Relaxed crystal structures

MgPtAs6 (R-3), relaxed in r2SCAN:
{"group": "R-3", "cell": {"a": 6.137, "c": 15.538}, "sites": [["Mg", "3a", 0, 0, 0], ["Pt", "3b", 0, 0, 0.5], ["As", "18f", 0.0573, 0.2985, 0.2637]]}
